Relaxed structures: P-6c2 BaTiSi3O9(0001) on F-43m GaAs(111)A

4 cells of BaTiSi3O9(0001) on 12 of GaAs(111)A, with [2-1-10] along [2-1-1]; the film is strained by +4.4% and +4.4% in the plane and −3.2% along its normal. The learned potential PET-MAD placed the film on the substrate, for up to three pairs of terminations. DFT then relaxed up to 6 Å on each side of the interface, with the rest of the substrate held and the rest of the film rigid, and the same atoms of each slab alone.

The strained slab of P-6c2 BaTiSi3O9(0001) alone (16 Ba, 144 O, 48 Si and 16 Ti atoms), relaxed in r2SCAN+rVV10:
224
Lattice="11.9848 6.9194 0 -11.9848 6.9194 0 0 0 33.6" pbc="T T F"
O -1.742 1.443 7.076
O 4.248 4.905 7.076
O -7.963 6.094 7.138
O -1.969 9.558 7.14
O -5.866 4.291 7.456
O 0.125 7.751 7.455
Ba -9.055 7.882 8.222
Ba -3.062 11.344 8.224
Ti -7.245 4.961 8.266
Ti -1.252 8.423 8.267
Ba -3.823 4.852 8.537
Ba 2.17 8.31 8.534
Ti -1.698 1.455 8.711
Ti 4.293 4.915 8.711
O -0.27 2.527 9.341
O 4.471 3.115 9.346
O 5.722 5.986 9.341
O 10.463 6.576 9.347
O -1.741 6.7 9.289
O 4.251 10.159 9.289
O -3.289 2.266 9.4
O 2.703 5.725 9.401
O -6.126 6.022 9.438
O -0.131 9.481 9.439
O -9.181 5.715 9.467
O -3.187 9.175 9.467
Si -1.055 6.232 10.662
O 0.593 6.498 10.723
Si 4.938 9.691 10.662
O 6.585 9.958 10.722
Si -0.172 3.315 10.752
O -1.236 4.576 10.784
Si 1.898 5.485 10.796
Si 5.82 6.774 10.752
O 4.757 8.035 10.785
Si -3.969 8.923 10.821
Si 7.891 8.944 10.795
Si -6.927 9.622 10.81
Si 2.023 12.383 10.822
Si -0.934 13.082 10.811
O 1.339 3.95 10.895
Si -6.08 6.757 10.864
O 7.332 7.409 10.893
O -7.172 7.994 10.914
O -5.322 9.913 10.898
Si -0.087 10.217 10.864
O -1.179 11.454 10.913
O 0.67 13.373 10.9
O -4.572 7.396 11.005
O 1.42 10.856 11.007
O -0.336 2.293 11.988
O -3.172 2.432 12.046
O 4.189 3.376 11.984
O 5.657 5.754 11.989
O 2.821 5.892 12.046
O -1.79 6.843 11.966
O 10.181 6.835 11.985
O 4.203 10.303 11.965
O -6.231 5.719 12.071
O -9.085 5.912 12.103
O -0.239 9.179 12.071
O -3.094 9.372 12.103
Ti -1.727 1.52 13.107
Ba 2.265 1.525 13.108
Ti -7.72 4.98 13.107
Ba -3.727 4.985 13.108
Ti 4.265 4.98 13.107
Ba 8.258 4.985 13.108
Ti -1.727 8.44 13.107
Ba 2.265 8.444 13.108
O -0.284 0.707 14.166
O -1.745 3.179 14.165
O 2.837 4.139 14.164
O -6.276 4.167 14.166
O 5.709 4.167 14.166
O -7.738 6.639 14.165
O 4.247 6.639 14.165
O -3.156 7.599 14.164
O -0.284 7.626 14.166
O 8.829 7.599 14.164
O -1.745 10.099 14.165
O 2.837 11.059 14.164
O 0.644 3.496 15.475
Si -0.992 3.749 15.473
Si 1.97 4.505 15.475
O -1.203 5.4 15.475
O 1.369 6.046 15.475
Si -0.167 6.691 15.476
O -5.348 6.956 15.475
O 6.637 6.956 15.475
Si -6.984 7.208 15.473
Si 5.001 7.208 15.473
Si -4.023 7.964 15.475
Si 7.962 7.964 15.475
O -7.195 8.86 15.475
O 4.79 8.86 15.475
O -4.623 9.506 15.475
O 7.362 9.506 15.475
Si -6.159 10.151 15.476
Si 5.826 10.151 15.476
O 0.644 10.415 15.475
Si -0.992 10.668 15.473
Si 1.97 11.424 15.475
O -1.203 12.32 15.475
O 1.369 12.966 15.475
Si -0.167 13.61 15.476
O -0.28 0.706 16.787
O -1.745 3.179 16.781
O 2.837 4.136 16.784
O -6.272 4.166 16.787
O 5.713 4.166 16.787
O -7.737 6.639 16.781
O 4.247 6.639 16.781
O -3.156 7.596 16.784
O -0.28 7.625 16.787
O 8.829 7.596 16.784
O -1.745 10.098 16.781
O 2.837 11.055 16.784
Ti -1.728 1.523 17.842
Ba 2.264 1.528 17.843
Ti -7.72 4.983 17.842
Ba -3.728 4.988 17.843
Ti 4.265 4.983 17.842
Ba 8.257 4.988 17.843
Ti -1.728 8.443 17.842
Ba 2.264 8.448 17.843
O -0.283 2.341 18.9
O -3.159 2.362 18.898
O 4.25 3.323 18.901
O -9.151 5.822 18.898
O -6.275 5.801 18.9
O 2.833 5.822 18.898
O 5.71 5.801 18.9
O -1.742 6.783 18.901
O 10.243 6.783 18.901
O -3.159 9.282 18.898
O -0.283 9.26 18.9
O 4.25 10.242 18.901
Si -0.164 3.272 20.213
O 1.37 3.918 20.213
O -1.2 4.562 20.21
Si 1.968 5.461 20.211
Si -0.993 6.213 20.211
O 0.642 6.467 20.21
Si -6.157 6.732 20.213
Si 5.828 6.732 20.213
O -4.622 7.377 20.213
O 7.362 7.377 20.213
O -7.192 8.021 20.21
O 4.793 8.021 20.21
Si -4.025 8.921 20.211
Si 7.96 8.921 20.211
Si -6.986 9.672 20.211
Si 4.999 9.672 20.211
O -5.35 9.927 20.21
O 6.634 9.927 20.21
Si -0.164 10.192 20.213
O 1.37 10.837 20.213
O -1.2 11.481 20.21
Si 1.968 12.38 20.211
Si -0.993 13.132 20.211
O 0.642 13.386 20.21
O -0.299 2.348 21.491
O 4.213 3.292 21.488
O -9.11 5.825 21.496
O 5.694 5.808 21.491
O 10.206 6.752 21.488
O -3.118 9.284 21.496
O -3.205 2.33 21.562
O -6.289 5.837 21.582
O 2.787 5.79 21.562
O -1.71 6.814 21.566
O -0.297 9.297 21.582
O 4.282 10.274 21.566
Ti -1.666 1.433 22.526
Ba 2.28 1.6 22.529
Ti 4.326 4.893 22.526
Ba 8.273 5.059 22.529
Ti -7.794 4.985 22.567
Ti -1.802 8.445 22.567
Ba -3.802 4.565 22.828
Ba 2.191 8.025 22.828
O -0.071 0.712 23.393
O 5.921 4.171 23.393
O -1.721 3.051 23.703
O 4.271 6.511 23.703
O 3.251 4.04 23.762
O -7.57 7.09 23.76
O 9.244 7.5 23.762
O -3.032 8.213 23.848
O -1.578 10.549 23.76
O 2.961 11.673 23.848
O -6.443 3.836 23.911
O -0.451 7.296 23.911
O 0.936 3.373 24.185
O 6.928 6.833 24.185
O 1.54 5.851 24.712
Si -0.042 6.02 24.707
Si -6.632 7.919 24.668
O 7.533 9.311 24.712
Si 5.95 9.48 24.707
Si -0.639 11.379 24.668
Si -0.553 3.148 24.792
Si 5.439 6.607 24.792
Si -0.013 0.336 24.961
Si 5.98 3.795 24.961
Si 2.175 4.238 24.96
O -5.145 7.509 25.02
Si 8.168 7.697 24.96
O 0.848 10.969 25.02
O -10.501 6.645 25.204
O -6.999 9.386 25.195
O -4.509 10.105 25.204
O -1.006 12.845 25.195
O -0.868 4.79 25.313
O 5.125 8.25 25.313
Si -3.791 8.571 25.295
Si 2.201 12.031 25.295
O -0.449 1.76 25.689
O 5.543 5.22 25.689
O 2.434 3.932 26.43
O 8.426 7.392 26.43
O -2.928 8.278 26.523
O 3.064 11.738 26.523
